Relaxed structures from a DFT study of the aqueous cleavage of the B-O bond of B(OH)2-OSi(OH)3 (a cluster model of borosilicate glass) by OH⁻; 3 further explicit waters

They can include metastable forms and fragments. Learned potentials proposed many of the starting structures.

The reactants' complex (1 B, 12 H, 10 O and 1 Si atoms, charge -1, singlet), relaxed in B3LYP-D4 in a continuum of water:
24
pbc="F F F"
O 0.527 -1.75 1.63
Si 0.368 -0.244 0.997
O 0.144 0.693 2.326
O -0.724 -0.086 -0.157
O 1.86 0.179 0.343
B 2.136 0.583 -0.942
O 1.161 0.694 -1.899
O 3.423 0.894 -1.316
O -2.152 2.112 -0.328
O -1.544 -2.191 -1.491
O 0.261 -3.761 -0.194
O -0.764 3.205 1.74
H 0.494 -2.507 0.992
H -0.157 1.624 2.172
H -1.942 2.508 -1.187
H 0.297 0.436 -1.477
H 4.054 0.788 -0.589
H -1.619 1.257 -0.293
H -2.452 -2.39 -1.218
H -1.281 -1.368 -0.97
H -0.409 -3.281 -0.748
H 1.035 -3.868 -0.767
H -1.333 2.924 0.975
H -1.382 3.548 2.404

The products' complex (1 B, 12 H, 10 O and 1 Si atoms, charge -1, singlet), relaxed in B3LYP-D4 in a continuum of water:
24
pbc="F F F"
O 1.231 -2.664 0.77
Si 0.193 -1.857 -0.216
O 0.829 -2.009 -1.742
O -1.201 -2.757 -0.263
O -0.061 -0.339 0.205
B -1.643 2.137 -1.73
O -2.633 2.128 -0.785
O -0.509 1.379 -1.712
O 1.829 1.072 1.37
O -2.274 0.467 1.314
O 3.314 -1.176 1.739
O -1.848 3.012 -2.786
H 2.004 -2.161 1.131
H 0.41 -1.482 -2.438
H -1.802 -2.671 0.491
H -2.489 1.523 -0.011
H -0.388 0.731 -0.95
H 1.098 0.559 0.904
H -2.049 0.953 2.121
H -1.398 0.106 0.966
H 3.453 -1.313 2.688
H 2.868 -0.292 1.666
H 2.188 1.671 0.698
H -1.125 2.983 -3.43

An intermediate (1 B, 12 H, 10 O and 1 Si atoms, charge -1, singlet), relaxed in B3LYP-D4 in a continuum of water:
24
pbc="F F F"
O -1.195 -1.838 -2.017
Si -0.694 -0.419 -1.363
O -0.5 0.549 -2.665
O -1.852 0.182 -0.346
O 0.679 -0.571 -0.515
B 0.93 -0.682 0.93
O 0.614 -2.059 1.356
O 0.021 0.322 1.594
O 0.59 2.832 0.765
O 2.33 -0.411 1.255
O -1.132 -3.619 0.046
O 0.294 3.03 -1.936
H 1.506 3.007 1.029
H -0.224 1.481 -2.458
H -1.46 0.341 0.544
H 0.832 -2.213 2.285
H 0.042 0.242 2.558
H 0.397 1.915 1.098
H 0.4 2.977 -0.949
H 2.543 0.517 1.08
H -0.511 -3.077 0.607
H -1.968 -3.634 0.535
H -0.393 3.698 -2.079
H -1.25 -2.572 -1.354
